Relaxed surfaces of Cu9Na (P4/nmm)

Miller indices refer to the conventional cell with roughly a = 3.6 Å, c = 21.8 Å. A slab's termination, or an adsorbate's site, needn't be the most stable one. Unless it was free, the lattice is the bulk crystal's, which may come from another functional.

A (100) slab (54 Cu and 6 Na atoms), relaxed in r2SCAN+rVV10:
60
Lattice="3.5176 0 0 0 22.3853 0 0 0 23.614" pbc="T T F"
Cu 0.879 0.058 7.306
Cu 2.638 1.836 7.336
Cu 2.638 17.135 7.349
Cu 0.879 18.893 7.311
Cu 2.638 20.667 7.295
Cu 0.879 3.607 7.396
Na 2.638 9.382 7.359
Cu 0.879 15.428 7.43
Cu 2.638 5.368 7.47
Cu 0.879 7.068 7.621
Na 0.879 12.888 9.023
Cu 2.638 0.039 9.06
Cu 0.879 1.791 9.102
Cu 2.638 3.552 9.15
Cu 2.638 15.329 9.119
Cu 0.879 17.129 9.102
Cu 2.638 18.906 9.067
Cu 0.879 20.667 9.059
Cu 0.879 5.309 9.239
Cu 2.638 7.114 9.284
Cu 0.879 0.013 10.893
Cu 2.638 1.757 10.916
Cu 0.879 15.297 10.859
Cu 2.638 17.112 10.858
Cu 0.879 18.893 10.867
Cu 2.638 20.658 10.87
Cu 0.879 3.509 10.959
Cu 2.638 5.3 10.993
Cu 0.879 7.094 11.031
Na 2.638 9.543 10.971
Na 0.879 12.842 12.643
Cu 2.638 15.292 12.583
Cu 0.879 17.085 12.621
Cu 0.879 1.728 12.744
Cu 2.638 3.493 12.747
Cu 2.638 18.877 12.655
Cu 0.879 20.628 12.698
Cu 2.638 22.373 12.721
Cu 0.879 5.274 12.756
Cu 2.638 7.088 12.755
Cu 0.879 15.271 14.33
Cu 2.638 17.077 14.375
Cu 0.879 3.479 14.547
Cu 2.638 5.256 14.512
Cu 0.879 7.056 14.495
Cu 0.879 18.833 14.464
Cu 2.638 20.594 14.512
Cu 2.638 1.719 14.555
Na 2.638 9.498 14.591
Cu 0.879 22.347 14.554
Cu 2.638 15.317 15.993
Cu 0.879 17.017 16.144
Cu 2.638 6.957 16.184
Cu 2.638 18.778 16.218
Cu 0.879 1.718 16.319
Cu 2.638 3.493 16.303
Cu 0.879 5.251 16.265
Na 0.879 13.003 16.254
Cu 0.879 20.549 16.278
Cu 2.638 22.328 16.308
